Relaxed crystal structures

BaCoO2 (P21/c), relaxed in r2SCAN+U:
{"group": "P2_1/c", "cell": {"a": 5.888, "b": 7.869, "c": 6.127, "beta": 109.9}, "sites": [["Ba", "4e", 0.1631, 0.0871, 0.3146], ["Co", "4e", 0.3971, 0.6465, 0.412], ["O", "4e", 0.2942, 0.6766, 0.0761], ["O", "4e", 0.2534, 0.0849, 0.9301]]}

RbCoO2 (C2), relaxed in r2SCAN+U:
{"group": "C2", "cell": {"a": 9.744, "b": 5.75, "c": 9.746, "beta": 105.92}, "sites": [["Rb", "4c", 0.0434, 0, 0.1899], ["Rb", "4c", 0.0773, 0.4906, 0.6873], ["Co", "4c", 0.1883, 0.4845, 0.0611], ["Co", "4c", 0.1876, 0.9931, 0.5603], ["O", "2a", 0, 0.4058, 0], ["O", "2b", 0, 0.0978, 0.5], ["O", "4c", 0.1911, 0.7387, 0.4461], ["O", "4c", 0.2271, 0.7953, 0.0478], ["O", "4c", 0.2394, 0.9031, 0.7487]]}

CoTcO3 (R-3), relaxed in r2SCAN+U:
{"group": "R-3", "cell": {"a": 5.189, "c": 13.854}, "sites": [["Co", "6c", 0, 0, 0.3598], ["Tc", "6c", 0, 0, 0.1552], ["O", "18f", 0.3125, 0.0113, 0.2472]]}

Ba2Co2O5 (Amm2), relaxed in r2SCAN+U:
{"group": "Amm2", "cell": {"a": 9.427, "b": 5.656, "c": 9.92}, "sites": [["Ba", "2a", 0, 0, 0], ["Ba", "2b", 0.5, 0, 0.3475], ["Ba", "4c", 0.2499, 0, 0.6734], ["Co", "4c", 0.1388, 0, 0.3397], ["Co", "4c", 0.3513, 0, 0.0242], ["O", "4c", 0.2453, 0, 0.1693], ["O", "4d", 0, 0.218, 0.2759], ["O", "4e", 0.5, 0.2311, 0.063], ["O", "8f", 0.2445, 0.2448, 0.4164]]}

CaCo4O5 (R-3m), relaxed in r2SCAN+U:
{"group": "R-3m", "cell": {"a": 3.123, "c": 37.04}, "sites": [["Ca", "3a", 0, 0, 0], ["Co", "6c", 0, 0, 0.4036], ["Co", "6c", 0, 0, 0.1988], ["O", "6c", 0, 0, 0.295], ["O", "6c", 0, 0, 0.1024], ["O", "3b", 0, 0, 0.5]]}

CoCr3O6 (R-3), relaxed in r2SCAN+U:
{"group": "R-3", "cell": {"a": 4.911, "c": 27.05}, "sites": [["Cr", "6c", 0, 0, 0.0741], ["Cr", "6c", 0, 0, 0.1735], ["Cr", "6c", 0, 0, 0.4228], ["Co", "6c", 0, 0, 0.3277], ["O", "18f", 0.6946, 0.0006, 0.1242], ["O", "18f", 0.6979, 0.0062, 0.6269]]}

BiCoO3 (Pbcm), relaxed in r2SCAN+U:
{"group": "Pbcm", "cell": {"a": 9.567, "b": 5.258, "c": 5.26}, "sites": [["Bi", "4d", 0.3628, 0.4839, 0.25], ["Co", "4d", 0.0762, 0.0104, 0.25], ["O", "4d", 0.259, 0.0434, 0.25], ["O", "4c", 0.99, 0.25, 0], ["O", "4c", 0.4991, 0.25, 0]]}
